Relaxed crystal structures

GdCu8Cd3AlSn3Se4S12 (Pm), relaxed in r2SCAN:
{"group": "Pm", "cell": {"a": 7.946, "b": 8.066, "c": 10.807, "beta": 88.22}, "sites": [["Gd", "1a", 0.3295, 0, 0.1938], ["Cd", "1b", 0.7563, 0.5, 0.2481], ["Cd", "1a", 0.753, 0, 0.7379], ["Cd", "1b", 0.2603, 0.5, 0.7381], ["Cu", "2c", -0.0083, 0.2388, -0.0004], ["Cu", "2c", 0.4897, 0.2691, 0.0064], ["Cu", "2c", 0.5013, 0.2441, 0.4932], ["Cu", "2c", 0.0097, 0.2602, 0.4929], ["Sn", "1a", 0.7794, 0, 0.2443], ["Al", "1b", 0.2357, 0.5, 0.2446], ["Sn", "1a", 0.2419, 0, 0.7435], ["Sn", "1b", 0.7511, 0.5, 0.7357], ["Se", "1a", 1.0409, 0, 0.3718], ["Se", "1b", 0.4724, 0.5, 0.3751], ["Se", "1a", 0.4848, 0, 0.895], ["Se", "1b", 0.9905, 0.5, 0.8845], ["S", "1a", 0.5328, 0, 0.3875], ["S", "1b", 0.0132, 0.5, 0.3769], ["S", "1a", -0.0026, 0, 0.8852], ["S", "1b", 0.5083, 0.5, 0.8818], ["S", "2c", 0.2314, 0.2868, 0.1085], ["S", "2c", 0.7393, 0.24, 0.109], ["S", "2c", 0.7509, 0.2571, 0.5998], ["S", "2c", 0.2511, 0.2395, 0.6048]]}

LiGdCu8Cd2Sn4Se4S12 (Pm), relaxed in r2SCAN:
{"group": "Pm", "cell": {"a": 7.928, "b": 8.062, "c": 10.886, "beta": 87.99}, "sites": [["Gd", "1a", 0.3428, 0, 0.1905], ["Li", "1b", 0.761, 0.5, 0.2352], ["Cd", "1a", 0.7518, 0, 0.7394], ["Cd", "1b", 0.2592, 0.5, 0.7376], ["Cu", "2c", 0.9784, 0.2378, -0.0009], ["Cu", "2c", 0.4944, 0.2675, 0.0042], ["Cu", "2c", 0.5044, 0.2443, 0.4945], ["Cu", "2c", 0.009, 0.2597, 0.4923], ["Sn", "1a", 0.7819, 0, 0.2424], ["Sn", "1b", 0.2389, 0.5, 0.2543], ["Sn", "1a", 0.2394, 0, 0.742], ["Sn", "1b", 0.7509, 0.5, 0.7358], ["Se", "1a", 0.0461, 0, 0.3678], ["Se", "1b", 0.5015, 0.5, 0.3781], ["Se", "1a", 0.4823, 0, 0.893], ["Se", "1b", 0.9886, 0.5, 0.8842], ["S", "1a", 0.5347, 0, 0.3883], ["S", "1b", 0.9878, 0.5, 0.3814], ["S", "1a", -0.0053, 0, 0.8852], ["S", "1b", 0.5075, 0.5, 0.8806], ["S", "2c", 0.2287, 0.2788, 0.0987], ["S", "2c", 0.7339, 0.2436, 0.1159], ["S", "2c", 0.7513, 0.2557, 0.6019], ["S", "2c", 0.2506, 0.2401, 0.6041]]}
